Crystal record: Y2Hf2Co3 (R-3m)

This crystal was derived from Y2Hf2Ir3 (R-3m; itself a constructed crystal) by replacing Ir by Co.

Method
r2SCAN: meta-GGA DFT (VASP), gave the structure
PBEsol: plane-wave DFT (VASP), relaxed for itself
SevenNet-0: machine-learned potential, relaxed for itself

Computing times, on virtual CPUs of a shared Intel Xeon server
Method | k-points | One run
r2SCAN (VASP) | 10×10×10 | not given
r2SCAN (GPAW) | 10×10×10 | 27 min on 8 CPUs
PBEsol (VASP) | 10×10×10 | not given
TM (VASP) | 10×10×10 | not given
SevenNet-0 | n/a | under 1 s on 1 CPU
One run is the wall time to compute the 7-atom cell from scratch, at fixed geometry with those k-points, plus any analysis of its bands, orbitals and charges, which differs between methods.

The properties listed below are for a state with no moment on Co. The density of states is a broadened average over interpolated bands, and can be 20% or more from the value at the Fermi level itself.

Properties
Formation energy (eV/atom): r2SCAN gives −0.218, PBEsol gives −0.306, SevenNet-0 gives −0.254
Volume per atom (Å³): r2SCAN gives 19.52, PBEsol gives 18.98, SevenNet-0 gives 20.42
Bulk modulus (GPa): SevenNet-0 gives 85
Density of states at E_F (states/eV per atom): r2SCAN gives 0.55, PBEsol gives 0.64

It has no band gap in r2SCAN.

Stability
At 0 K, SevenNet-0 finds a vibration that is very soft or unstable.

Structure
data_Y2Hf2Co3
_symmetry_space_group_name_H-M 'R-3m'
_symmetry_Int_Tables_number 166
_cell_length_a 4.311
_cell_length_b 4.311
_cell_length_c 25.474
_cell_angle_alpha 90
_cell_angle_beta 90
_cell_angle_gamma 120
loop_
_atom_site_label
_atom_site_fract_x
_atom_site_fract_y
_atom_site_fract_z
Y1 0 0 0.1183
Hf1 0 0 0.3709
Co1 0 0 0
Co2 0 0 0.2683